Relaxed crystal structures

Cs2WO4 (C2/m), relaxed in r2SCAN:
{"group": "C2/m", "cell": {"a": 13.523, "b": 6.517, "c": 8.255, "beta": 115.8}, "sites": [["Cs", "4i", 0.5122, 0, 0.242], ["Cs", "4i", 0.1581, 0, 0.7412], ["W", "4i", 0.171, 0, 0.2182], ["O", "4i", 0.3145, 0, 0.3654], ["O", "4i", 0.0907, 0, 0.3418], ["O", "8j", 0.1411, 0.2238, 0.0811]]}

Ba2GeO4 (P21/c), relaxed in r2SCAN:
{"group": "P2_1/n", "cell": {"a": 6.008, "b": 7.61, "c": 10.443, "beta": 92.35}, "sites": [["Ba", "4e", 0.2599, 0.342, 0.5792], ["Ba", "4e", 0.2671, 0.0012, 0.3028], ["Ge", "4e", 0.2446, 0.7791, 0.5805], ["O", "4e", 0.2739, 0.0074, 0.5731], ["O", "4e", 0.0206, 0.7219, 0.675], ["O", "4e", 0.4941, 0.6806, 0.6401], ["O", "4e", 0.1963, 0.6826, 0.4269]]}

Ra2SiO4 (C2/m), relaxed in r2SCAN:
{"group": "C2/m", "cell": {"a": 12.64, "b": 5.816, "c": 7.728, "beta": 120.35}, "sites": [["Ra", "4i", 0.5478, 0, 0.2645], ["Ra", "4i", 0.1557, 0, 0.7633], ["Si", "4i", 0.189, 0, 0.2206], ["O", "4i", 0.3411, 0, 0.3331], ["O", "4i", 0.1369, 0, 0.3769], ["O", "8j", 0.144, 0.2317, 0.0789]]}

Ra2SiO4 (P-3m1), relaxed in r2SCAN:
{"group": "P-3m1", "cell": {"a": 5.999, "c": 8.234}, "sites": [["Ra", "1a", 0, 0, 0], ["Ra", "1b", 0, 0, 0.5], ["Ra", "2d", "1/3", "2/3", 0.7895], ["Si", "2d", "1/3", "2/3", 0.2952], ["O", "2d", "1/3", "2/3", 0.4921], ["O", "6i", 0.1851, 0.8149, 0.2249]]}
